Relaxed structures from a DFT study of Ti on Ga's site at the threading edge (a-type) dislocation in GaN (P63mc)

They can include metastable forms and reference structures, such as a clean host or a free molecule. Learned potentials proposed many of the starting structures, and made any amorphous part.

The defect in the dipole's cell (Ga339N340Ti, net moment 1 μB), relaxed in r2SCAN:
680
Lattice="27.1054 0 -0.0001 1.511 27.6512 -0.0001 0 0 10.3674" pbc="T T T"
Ga 4.123 4.74 0
Ga 7.866 4.756 0
Ga 17.974 9.806 0.002
Ga 21.073 9.774 0.001
Ga 14.908 9.937 0.002
Ga 24.164 9.852 0.001
Ga 27.196 10.043 0
Ga 11.893 10.127 0.001
Ga 19.519 12.546 0.004
Ga 22.577 12.57 0.001
Ga 16.489 12.681 0.004
Ga 25.593 12.757 -0.001
Ga 13.495 12.888 0.002
Ga 10.523 13.121 0.001
Ga 7.512 13.285 -0.001
Ga 18.029 15.4 0.008
Ga 24.037 15.448 0
Ga 15.062 15.648 0.004
Ga 12.07 15.858 0.004
Ga 2.897 15.974 0
Ga 9.041 16.013 0.003
Ga 5.967 16.055 0.001
Ga 19.587 18.059 0.024
Ga 13.668 18.602 0.006
Ga 1.288 18.688 0
Ga 10.607 18.747 0.005
Ga 4.384 18.798 0.002
Ga 7.502 18.817 0.003
Ga 15.432 21.309 0.014
Ga 26.613 21.362 0.005
Ga 2.696 21.5 0
Ga 9.101 21.548 0.002
Ga 12.284 21.458 0.004
Ga 5.901 21.565 0.001
Ga 17.503 23.926 0.001
Ga 24.578 23.935 -0.001
Ga 14.121 24.096 0.001
Ga 27.973 24.123 -0.001
Ga 10.797 24.239 0
Ga 7.506 24.295 0
Ga 15.933 26.671 0
Ga 26.152 26.677 -0.001
Ga 12.547 26.849 0
Ga 2.452 26.856 -0.001
N 17.976 9.814 1.947
N 21.076 9.779 1.945
N 24.169 9.859 1.944
N 14.905 9.951 1.949
N 11.877 10.142 1.946
N 27.211 10.054 1.942
N 3.035 10.378 1.923
N 8.942 10.418 1.925
N 5.988 10.651 1.9
N 19.524 12.56 1.939
N 22.572 12.582 1.936
N 16.499 12.7 1.945
N 25.582 12.774 1.939
N 13.506 12.911 1.947
N 1.435 13.068 1.936
N 10.531 13.134 1.94
N 4.437 13.294 1.929
N 7.525 13.314 1.93
N 21.035 15.292 1.918
N 18.039 15.424 1.942
N 24.024 15.469 1.932
N 15.076 15.678 1.948
N 26.975 15.785 1.938
N 12.082 15.878 1.946
N 2.887 15.992 1.938
N 9.055 16.032 1.942
N 5.969 16.07 1.94
N 19.568 18.093 1.929
N 22.484 18.12 1.912
N 16.678 18.43 1.943
N 25.371 18.501 1.928
N 13.672 18.621 1.949
N 1.292 18.7 1.942
N 4.386 18.805 1.945
N 7.508 18.824 1.947
N 10.615 18.759 1.948
N 18.544 21.134 1.924
N 23.501 21.181 1.933
N 19.522 1.528 1.961
N 16.194 1.585 1.963
N 22.859 1.575 1.962
N 12.819 1.747 1.963
N 26.254 1.732 1.962
N 2.563 1.917 1.966
N 9.422 1.929 1.966
N 5.997 2.094 1.973
N 17.883 4.276 1.958
N 21.165 4.263 1.958
N 24.472 4.336 1.959
N 14.588 4.369 1.96
N 0.731 4.499 1.962
N 11.244 4.535 1.963
N 4.17 4.712 1.971
N 7.819 4.729 1.972
N 19.524 7.008 1.953
N 22.733 7.031 1.953
N 16.323 7.072 1.954
N 25.954 7.145 1.953
N 13.121 7.21 1.956
N 2.093 7.362 1.951
N 9.893 7.412 1.953
N 5.212 7.798 1.951
N 6.78 7.808 1.952
N 15.456 21.303 1.967
N 26.613 21.355 1.957
N 2.697 21.493 1.953
N 9.106 21.544 1.955
N 12.294 21.454 1.957
N 5.903 21.559 1.953
N 21.03 23.63 1.973
N 17.505 23.881 1.967
N 24.576 23.908 1.963
N 14.125 24.069 1.962
N 27.972 24.094 1.959
N 4.207 24.234 1.959
N 10.802 24.219 1.961
N 7.508 24.278 1.96
N 19.351 26.455 1.966
N 22.719 26.457 1.967
N 15.938 26.636 1.964
N 26.149 26.643 1.963
N 2.451 26.824 1.962
N 12.551 26.82 1.964
N 5.835 26.977 1.965
N 9.179 26.976 1.966
Ga 22.153 19.96 2.446
Ga 19.913 19.926 2.454
Ga 17.852 0.669 2.588
Ga 21.195 0.67 2.588
Ga 14.472 0.828 2.591
Ga 24.59 0.828 2.591
Ga 0.892 1.008 2.592
Ga 11.084 1.009 2.593
Ga 4.31 1.179 2.59
Ga 7.68 1.179 2.59
Ga 16.219 3.436 2.59
Ga 19.522 3.378 2.59
Ga 22.831 3.422 2.59
Ga 12.882 3.589 2.591
Ga 26.187 3.569 2.591
Ga 2.484 3.757 2.595
Ga 9.499 3.773 2.596
Ga 5.996 3.972 2.596
Ga 17.909 6.12 2.592
Ga 21.135 6.106 2.591
Ga 14.687 6.215 2.591
Ga 24.373 6.177 2.59
Ga 0.529 6.335 2.59
Ga 11.449 6.377 2.591
Ga 3.818 6.535 2.591
Ga 8.175 6.555 2.593
Ga 19.52 8.847 2.595
Ga 16.402 8.914 2.596
Ga 22.649 8.869 2.594
Ga 25.756 8.982 2.595
Ga 13.323 9.054 2.596
Ga 1.7 9.188 2.596
Ga 10.29 9.245 2.597
Ga 4.61 9.555 2.589
Ga 7.377 9.571 2.589
Ga 17.978 11.646 2.596
Ga 21.057 11.608 2.594
Ga 24.131 11.691 2.593
Ga 14.942 11.794 2.597
Ga 27.152 11.896 2.591
Ga 11.943 11.993 2.594
Ga 3.006 12.199 2.591
Ga 8.97 12.239 2.592
Ga 5.986 12.407 2.591
Ga 19.511 14.377 2.593
Ga 22.574 14.399 2.589
Ga 16.493 14.532 2.598
Ga 25.585 14.606 2.59
Ga 13.517 14.759 2.595
Ga 1.438 14.9 2.59
Ga 10.524 14.966 2.594
Ga 4.445 15.098 2.593
Ga 7.504 15.118 2.594
Ga 21.038 17.085 2.58
Ga 18.047 17.241 2.601
Ga 24.021 17.292 2.577
Ga 15.114 17.522 2.595
Ga 26.941 17.623 2.586
Ga 12.103 17.715 2.595
Ga 2.864 17.814 2.592
Ga 5.951 17.89 2.593
Ga 9.046 17.855 2.595
Ga 16.936 20.242 2.611
Ga 25.113 20.315 2.587
Ga 1.14 20.523 2.592
Ga 13.826 20.451 2.598
Ga 4.317 20.632 2.591
Ga 10.676 20.589 2.594
Ga 7.501 20.652 2.592
Ga 19.158 22.912 2.586
Ga 22.928 22.93 2.583
Ga 15.746 23.124 2.589
Ga 26.336 23.166 2.585
Ga 2.573 23.32 2.588
Ga 12.422 23.285 2.59
Ga 5.868 23.391 2.589
Ga 9.14 23.378 2.59
Ga 21.035 25.539 2.582
Ga 17.598 25.719 2.59
Ga 24.482 25.735 2.59
Ga 14.2 25.902 2.592
Ga 27.895 25.921 2.591
Ga 4.173 26.072 2.59
Ga 7.506 26.119 2.59
Ga 10.833 26.059 2.591
N 17.913 6.125 4.545
N 21.128 6.112 4.544
N 14.711 6.214 4.544
N 24.348 6.182 4.543
N 0.447 6.326 4.54
N 11.534 6.364 4.541
N 3.561 6.493 4.52
N 8.437 6.512 4.521
N 19.516 8.841 4.539
N 16.403 8.904 4.539
N 22.643 8.863 4.537
N 13.34 9.039 4.538
N 25.741 8.97 4.535
N 1.662 9.168 4.531
N 10.332 9.222 4.534
N 4.538 9.54 4.501
N 7.452 9.556 4.502
N 17.967 11.63 4.535
N 21.055 11.595 4.533
N 24.139 11.674 4.531
N 14.936 11.779 4.538
N 27.158 11.882 4.532
N 11.94 11.974 4.538
N 3.003 12.193 4.522
N 8.977 12.233 4.525
N 5.988 12.371 4.511
N 19.499 14.349 4.525
N 22.586 14.372 4.521
N 16.49 14.525 4.536
N 25.591 14.597 4.528
N 13.512 14.742 4.539
N 1.445 14.89 4.529
N 10.519 14.955 4.535
N 4.452 15.082 4.527
N 7.498 15.102 4.529
N 21.031 17.013 4.496
N 18.083 17.248 4.531
N 23.996 17.29 4.506
N 15.14 17.514 4.541
N 26.924 17.613 4.531
N 12.112 17.705 4.542
N 2.859 17.806 4.535
N 9.045 17.846 4.539
N 5.949 17.884 4.537
N 20.247 19.862 4.524
N 21.816 19.875 4.514
N 24.951 20.307 4.54
N 28.192 20.523 4.547
N 4.3 20.635 4.545
N 10.694 20.589 4.549
N 7.501 20.655 4.546
N 17.848 0.692 4.556
N 21.198 0.696 4.556
N 14.472 0.849 4.555
N 24.588 0.856 4.554
N 0.89 1.036 4.556
N 11.085 1.031 4.557
N 4.315 1.211 4.561
N 7.676 1.21 4.561
N 19.52 3.393 4.551
N 22.829 3.442 4.551
N 16.219 3.451 4.551
N 12.89 3.603 4.552
N 26.178 3.588 4.551
N 2.471 3.771 4.559
N 9.513 3.783 4.56
N 5.997 4.032 4.572
N 17.12 20.248 4.561
N 13.889 20.448 4.554
N 19.205 22.928 4.559
N 22.867 22.963 4.552
N 15.775 23.132 4.556
N 26.309 23.179 4.552
N 2.563 23.336 4.551
N 12.433 23.296 4.554
N 5.865 23.405 4.55
N 9.143 23.39 4.552
N 21.034 25.574 4.56
N 17.604 25.736 4.557
N 24.474 25.758 4.557
N 14.205 25.922 4.556
N 27.89 25.947 4.554
N 4.174 26.098 4.555
N 7.507 26.14 4.555
N 10.832 26.082 4.556
Ga 4.884 7.717 5.086
Ga 7.11 7.731 5.087
Ga 16.191 1.61 5.181
Ga 19.523 1.55 5.18
Ga 22.862 1.603 5.18
Ga 12.821 1.77 5.182
Ga 26.25 1.758 5.182
Ga 2.557 1.941 5.182
Ga 9.427 1.95 5.182
Ga 5.996 2.127 5.18
Ga 17.883 4.29 5.18
Ga 21.163 4.279 5.18
Ga 14.594 4.384 5.179
Ga 24.466 4.355 5.179
Ga 0.711 4.513 5.177
Ga 11.264 4.545 5.177
Ga 4.122 4.739 5.183
Ga 7.867 4.755 5.184
Ga 19.523 7.013 5.182
Ga 22.719 7.036 5.18
Ga 16.335 7.074 5.181
Ga 25.91 7.148 5.178
Ga 13.168 7.208 5.179
Ga 1.945 7.355 5.178
Ga 10.043 7.401 5.18
Ga 17.974 9.806 5.186
Ga 21.074 9.774 5.185
Ga 14.91 9.942 5.186
Ga 24.164 9.852 5.184
Ga 27.194 10.047 5.183
Ga 11.895 10.129 5.185
Ga 3.011 10.377 5.178
Ga 8.968 10.415 5.179
Ga 5.989 10.576 5.167
Ga 19.518 12.544 5.187
Ga 22.579 12.568 5.185
Ga 16.495 12.691 5.187
Ga 25.588 12.767 5.182
Ga 13.499 12.893 5.186
Ga 1.442 13.06 5.181
Ga 10.525 13.122 5.185
Ga 4.45 13.267 5.182
Ga 7.513 13.286 5.183
Ga 21.037 15.258 5.186
Ga 18.052 15.421 5.188
Ga 24.019 15.47 5.178
Ga 15.075 15.66 5.188
Ga 26.98 15.771 5.181
Ga 12.076 15.861 5.188
Ga 2.894 15.975 5.184
Ga 9.044 16.014 5.187
Ga 5.967 16.056 5.185
Ga 19.652 18.106 5.187
Ga 22.416 18.116 5.153
Ga 16.726 18.409 5.196
Ga 25.329 18.481 5.187
Ga 13.693 18.603 5.192
Ga 1.273 18.686 5.186
Ga 10.618 18.747 5.189
Ga 4.378 18.798 5.186
Ga 7.504 18.817 5.187
Ga 18.861 21.098 5.196
Ga 23.214 21.131 5.165
Ga 15.559 21.291 5.179
Ga 26.512 21.339 5.175
Ga 2.663 21.495 5.182
Ga 9.112 21.546 5.185
Ga 12.326 21.451 5.186
Ga 5.894 21.562 5.184
Ga 21.043 23.695 5.18
Ga 17.523 23.891 5.182
Ga 24.555 23.915 5.185
Ga 14.136 24.081 5.185
Ga 27.957 24.108 5.182
Ga 10.804 24.233 5.184
Ga 4.202 24.25 5.182
Ga 7.506 24.291 5.183
Ga 19.349 26.488 5.179
Ga 22.724 26.492 5.179
Ga 15.94 26.661 5.183
Ga 26.146 26.669 5.183
Ga 2.448 26.85 5.183
Ga 12.551 26.843 5.184
Ga 5.837 27.001 5.182
Ga 9.175 26.998 5.182
N 19.523 1.528 7.145
N 16.194 1.585 7.147
N 22.859 1.574 7.146
N 12.819 1.746 7.147
N 26.253 1.731 7.146
N 2.563 1.917 7.149
N 9.422 1.929 7.15
N 17.883 4.276 7.142
N 21.165 4.263 7.142
N 24.472 4.336 7.143
N 14.588 4.369 7.144
N 0.731 4.498 7.146
N 11.244 4.535 7.147
N 19.524 7.008 7.137
N 22.733 7.031 7.136
N 16.323 7.072 7.138
N 25.954 7.145 7.137
N 13.121 7.21 7.139
N 2.092 7.363 7.135
N 9.893 7.412 7.137
N 5.212 7.798 7.134
N 6.78 7.808 7.135
N 17.976 9.814 7.131
N 21.076 9.779 7.129
N 24.169 9.859 7.128
N 14.906 9.952 7.132
N 11.877 10.143 7.13
N 27.21 10.055 7.125
N 3.034 10.378 7.107
N 8.942 10.418 7.108
N 5.988 10.651 7.084
N 19.523 12.559 7.123
N 22.572 12.582 7.12
N 16.502 12.704 7.128
N 25.581 12.776 7.121
N 13.507 12.912 7.13
N 1.434 13.069 7.119
N 10.531 13.135 7.123
N 4.437 13.295 7.113
N 7.525 13.315 7.114
N 21.033 15.288 7.109
N 18.046 15.431 7.119
N 24.02 15.473 7.109
N 15.079 15.681 7.131
N 26.973 15.787 7.122
N 12.084 15.879 7.129
N 2.886 15.993 7.122
N 9.055 16.032 7.125
N 5.969 16.07 7.124
N 19.583 18.125 7.107
N 22.473 18.108 7.059
N 16.688 18.431 7.131
N 25.36 18.503 7.123
N 13.678 18.621 7.133
N 1.287 18.7 7.125
N 4.384 18.805 7.128
N 7.508 18.824 7.13
N 10.617 18.759 7.132
N 18.633 21.134 7.136
N 23.445 21.17 7.084
N 15.476 21.306 7.125
N 26.597 21.354 7.119
N 2.691 21.493 7.132
N 9.108 21.544 7.136
N 12.302 21.454 7.136
N 5.902 21.558 7.135
N 17.507 23.879 7.148
N 24.571 23.899 7.148
N 14.128 24.067 7.146
N 27.971 24.092 7.142
N 4.206 24.233 7.142
N 10.803 24.218 7.144
N 7.508 24.277 7.143
N 15.939 26.636 7.147
N 26.148 26.64 7.146
N 2.45 26.823 7.145
N 12.552 26.819 7.147
N 5.835 26.976 7.148
N 9.18 26.975 7.149
N 5.997 2.094 7.156
N 4.169 4.711 7.154
N 7.819 4.729 7.156
N 21.036 23.632 7.159
N 19.353 26.454 7.152
N 22.719 26.457 7.15
Ga 17.853 0.669 7.772
Ga 21.196 0.669 7.772
Ga 14.472 0.828 7.774
Ga 24.589 0.827 7.774
Ga 0.892 1.008 7.776
Ga 11.084 1.009 7.776
Ga 4.31 1.179 7.774
Ga 7.68 1.179 7.774
Ga 16.219 3.436 7.774
Ga 19.522 3.378 7.773
Ga 22.831 3.422 7.773
Ga 12.882 3.589 7.775
Ga 26.187 3.569 7.774
Ga 2.484 3.757 7.779
Ga 9.499 3.773 7.779
Ga 5.996 3.972 7.78
Ga 17.909 6.12 7.775
Ga 21.135 6.106 7.775
Ga 14.687 6.215 7.775
Ga 24.373 6.177 7.774
Ga 0.529 6.335 7.773
Ga 11.45 6.377 7.774
Ga 3.818 6.535 7.775
Ga 8.175 6.555 7.776
Ga 19.519 8.847 7.778
Ga 16.401 8.914 7.78
Ga 22.649 8.869 7.778
Ga 25.757 8.982 7.778
Ga 13.323 9.055 7.78
Ga 1.7 9.188 7.779
Ga 10.29 9.245 7.78
Ga 4.61 9.555 7.773
Ga 7.377 9.571 7.773
Ga 17.978 11.646 7.78
Ga 21.057 11.608 7.778
Ga 24.131 11.691 7.777
Ga 14.943 11.795 7.779
Ga 27.151 11.897 7.774
Ga 11.943 11.994 7.777
Ga 3.006 12.199 7.775
Ga 8.971 12.239 7.776
Ga 5.986 12.407 7.775
Ga 19.508 14.374 7.78
Ga 22.577 14.398 7.774
Ga 16.496 14.536 7.779
Ga 25.582 14.608 7.772
Ga 13.518 14.76 7.778
Ga 1.436 14.901 7.774
Ga 10.525 14.967 7.778
Ga 4.445 15.099 7.777
Ga 7.504 15.119 7.778
Ga 21.036 17.081 7.759
Ga 18.059 17.245 7.784
Ga 24.012 17.29 7.774
Ga 15.118 17.524 7.781
Ga 26.938 17.623 7.775
Ga 12.105 17.716 7.779
Ga 2.862 17.815 7.776
Ga 5.951 17.891 7.777
Ga 9.047 17.855 7.778
Ga 22.238 19.882 7.78
Ga 16.95 20.254 7.757
Ga 25.105 20.326 7.772
Ga 1.133 20.525 7.767
Ga 13.837 20.454 7.77
Ga 4.315 20.632 7.771
Ga 10.679 20.59 7.773
Ga 7.502 20.653 7.773
Ga 19.168 22.926 7.764
Ga 22.925 22.922 7.776
Ga 15.75 23.123 7.77
Ga 26.337 23.164 7.769
Ga 2.573 23.319 7.77
Ga 12.423 23.284 7.772
Ga 5.868 23.39 7.772
Ga 9.14 23.377 7.773
Ga 21.039 25.539 7.77
Ga 17.598 25.718 7.767
Ga 24.481 25.731 7.77
Ga 14.201 25.902 7.773
Ga 27.895 25.921 7.772
Ga 4.173 26.071 7.773
Ga 7.506 26.119 7.773
Ga 10.833 26.059 7.773
Ga 19.891 19.89 7.854
N 22.442 19.794 9.614
N 17.849 0.692 9.74
N 21.199 0.696 9.739
N 14.471 0.855 9.738
N 24.59 0.861 9.737
N 0.892 1.041 9.739
N 11.084 1.036 9.74
N 4.316 1.214 9.744
N 7.675 1.212 9.745
N 19.521 3.393 9.735
N 22.829 3.443 9.734
N 16.22 3.451 9.735
N 12.89 3.605 9.736
N 26.179 3.59 9.735
N 2.472 3.773 9.743
N 9.513 3.784 9.743
N 17.913 6.124 9.729
N 21.128 6.112 9.728
N 14.711 6.214 9.728
N 24.348 6.183 9.727
N 0.448 6.327 9.723
N 11.534 6.364 9.725
N 3.562 6.493 9.704
N 8.437 6.512 9.705
N 19.516 8.841 9.723
N 16.403 8.903 9.723
N 22.642 8.863 9.721
N 13.339 9.037 9.721
N 25.74 8.97 9.718
N 1.663 9.166 9.714
N 10.331 9.221 9.717
N 4.539 9.539 9.684
N 7.452 9.555 9.686
N 17.968 11.63 9.719
N 21.055 11.595 9.717
N 24.138 11.674 9.715
N 14.931 11.772 9.721
N 27.162 11.875 9.714
N 11.936 11.971 9.721
N 3.004 12.191 9.706
N 8.976 12.232 9.708
N 5.988 12.37 9.695
N 19.496 14.354 9.711
N 22.584 14.376 9.706
N 16.474 14.506 9.717
N 25.605 14.579 9.709
N 13.501 14.734 9.722
N 1.45 14.886 9.713
N 10.514 14.952 9.718
N 4.454 15.08 9.711
N 7.497 15.1 9.712
N 21.026 17.05 9.68
N 18.027 17.204 9.708
N 24.037 17.245 9.699
N 15.099 17.494 9.724
N 26.948 17.606 9.715
N 12.094 17.701 9.724
N 2.87 17.803 9.718
N 9.039 17.844 9.722
N 5.951 17.882 9.72
N 16.875 20.239 9.718
N 25.141 20.334 9.72
N 1.149 20.526 9.723
N 13.813 20.451 9.73
N 4.319 20.635 9.726
N 10.67 20.589 9.729
N 7.499 20.655 9.728
N 19.188 22.952 9.733
N 22.91 22.968 9.745
N 15.753 23.142 9.744
N 26.336 23.194 9.737
N 2.574 23.342 9.735
N 12.422 23.301 9.738
N 5.868 23.407 9.734
N 9.139 23.392 9.735
N 21.042 25.569 9.747
N 17.597 25.752 9.737
N 24.483 25.771 9.737
N 14.199 25.932 9.738
N 27.897 25.958 9.736
N 4.177 26.103 9.738
N 7.507 26.142 9.738
N 10.829 26.086 9.739
N 5.997 4.033 9.756
N 19.621 19.832 9.763
Ga 4.884 7.717 10.269
Ga 7.11 7.731 10.27
Ti 18.567 21.113 10.334
Ga 16.192 1.61 10.364
Ga 19.524 1.551 10.363
Ga 22.862 1.604 10.364
Ga 12.819 1.773 10.366
Ga 26.252 1.761 10.365
Ga 2.559 1.943 10.366
Ga 9.426 1.952 10.366
Ga 5.996 2.129 10.363
Ga 17.884 4.29 10.364
Ga 21.163 4.28 10.364
Ga 14.594 4.383 10.363
Ga 24.466 4.355 10.362
Ga 0.711 4.513 10.36
Ga 11.263 4.546 10.36
Ga 19.523 7.013 10.365
Ga 22.719 7.036 10.364
Ga 16.335 7.073 10.365
Ga 25.91 7.147 10.362
Ga 13.167 7.207 10.363
Ga 1.946 7.354 10.362
Ga 10.042 7.4 10.363
Ga 3.012 10.376 10.362
Ga 8.967 10.415 10.363
Ga 5.989 10.575 10.351
Ga 1.444 13.057 10.364
Ga 4.451 13.266 10.365
Ga 21.036 15.275 10.364
Ga 26.985 15.768 10.363
Ga 22.458 18.095 10.365
Ga 16.678 18.391 10.366
Ga 25.352 18.487 10.352
Ga 23.43 21.162 10.359
Ga 21.054 23.681 10.365
Ga 4.208 24.256 10.366
Ga 19.353 26.486 10.362
Ga 22.728 26.492 10.363
Ga 5.838 27.004 10.366
Ga 9.174 27.001 10.366
